Relaxed structures: Cs2Na2OAt2

In Cs2Na2OAt2, a fraction x of the Na atoms was replaced by K. Every composition used one cell of 7 atoms with 2 of these sites, and the atoms and the lattice relaxed.

Cs2Na2OAt2 (I4/mmm), relaxed in r2SCAN+rVV10 (our DFT code):
{"group": "I4/mmm", "cell": {"a": 5.227, "c": 18.326}, "sites": [["At", "4e", 0, 0, 0.3777], ["Cs", "4e", 0, 0, 0.1513], ["Na", "4c", 0, 0.5, 0], ["O", "2a", 0, 0, 0]]}

Cs2Na2OAt2 (I4/mmm), relaxed in HSE12s+SOC (our DFT code):
{"group": "I4/mmm", "cell": {"a": 5.286, "c": 18.806}, "sites": [["At", "4e", 0, 0, 0.3767], ["Cs", "4e", 0, 0, 0.1456], ["Na", "4c", 0, 0.5, 0], ["O", "2a", 0, 0, 0]]}

Cs2Na2OAt2 (I4/mmm), relaxed in LDA (CP2K):
{"group": "I4/mmm", "cell": {"a": 5.133, "c": 18.064}, "sites": [["At", "4e", 0, 0, 0.3765], ["Cs", "4e", 0, 0, 0.1509], ["Na", "4c", 0, 0.5, 0], ["O", "2a", 0, 0, 0]]}

Cs2KNaOAt2 (Immm), relaxed in PBEsol (our DFT code):
{"group": "Immm", "cell": {"a": 4.89, "b": 5.789, "c": 19.005}, "sites": [["At", "4i", 0, 0, 0.3637], ["Cs", "4i", 0, 0, 0.146], ["K", "2d", 0, 0.5, 0], ["Na", "2b", 0, 0.5, 0.5], ["O", "2a", 0, 0, 0]]}

Cs2KNaOAt2 (Immm), relaxed in SG4 (VASP):
{"group": "Immm", "cell": {"a": 4.914, "b": 5.82, "c": 19.264}, "sites": [["At", "4i", 0, 0, 0.3648], ["Cs", "4i", 0, 0, 0.1449], ["K", "2d", 0, 0.5, 0], ["Na", "2b", 0, 0.5, 0.5], ["O", "2a", 0, 0, 0]]}

Cs2KNaOAt2 (Immm), relaxed in r2SCAN+rVV10 (our DFT code):
{"group": "Immm", "cell": {"a": 4.87, "b": 5.839, "c": 18.948}, "sites": [["At", "4i", 0, 0, 0.3631], ["Cs", "4i", 0, 0, 0.148], ["K", "2d", 0, 0.5, 0], ["Na", "2b", 0, 0.5, 0.5], ["O", "2a", 0, 0, 0]]}

Cs2KNaOAt2 (Immm), relaxed in HSE06 (our DFT code):
{"group": "Immm", "cell": {"a": 4.88, "b": 5.972, "c": 19.476}, "sites": [["At", "4i", 0, 0, 0.3626], ["Cs", "4i", 0, 0, 0.144], ["K", "2d", 0, 0.5, 0], ["Na", "2b", 0, 0.5, 0.5], ["O", "2a", 0, 0, 0]]}

Cs2KNaOAt2 (Immm), relaxed in HSE12s+SOC (our DFT code):
{"group": "Immm", "cell": {"a": 4.857, "b": 5.972, "c": 19.447}, "sites": [["At", "4i", 0, 0, 0.3618], ["Cs", "4i", 0, 0, 0.1433], ["K", "2d", 0, 0.5, 0], ["Na", "2b", 0, 0.5, 0.5], ["O", "2a", 0, 0, 0]]}

Cs2KNaOAt2 (Immm), relaxed in LDA (CP2K):
{"group": "Immm", "cell": {"a": 4.833, "b": 5.644, "c": 18.579}, "sites": [["At", "4i", 0, 0, 0.3642], ["Cs", "4i", 0, 0, 0.1491], ["K", "2d", 0, 0.5, 0], ["Na", "2b", 0, 0.5, 0.5], ["O", "2a", 0, 0, 0]]}

Cs2K2OAt2 (I4/mmm), relaxed in r2SCAN+rVV10 (our DFT code):
{"group": "I4/mmm", "cell": {"a": 5.514, "c": 18.728}, "sites": [["At", "4e", 0, 0, 0.3659], ["Cs", "4e", 0, 0, 0.1471], ["K", "4c", 0, 0.5, 0], ["O", "2a", 0, 0, 0]]}

Cs2K2OAt2 (I4/mmm), relaxed in HSE12s+SOC (our DFT code):
{"group": "I4/mmm", "cell": {"a": 5.594, "c": 19.181}, "sites": [["At", "4e", 0, 0, 0.3655], ["Cs", "4e", 0, 0, 0.1425], ["K", "4c", 0, 0.5, 0], ["O", "2a", 0, 0, 0]]}

Cs2K2OAt2 (I4/mmm), relaxed in LDA (CP2K):
{"group": "I4/mmm", "cell": {"a": 5.38, "c": 18.462}, "sites": [["At", "4e", 0, 0, 0.3664], ["Cs", "4e", 0, 0, 0.1485], ["K", "4c", 0, 0.5, 0], ["O", "2a", 0, 0, 0]]}
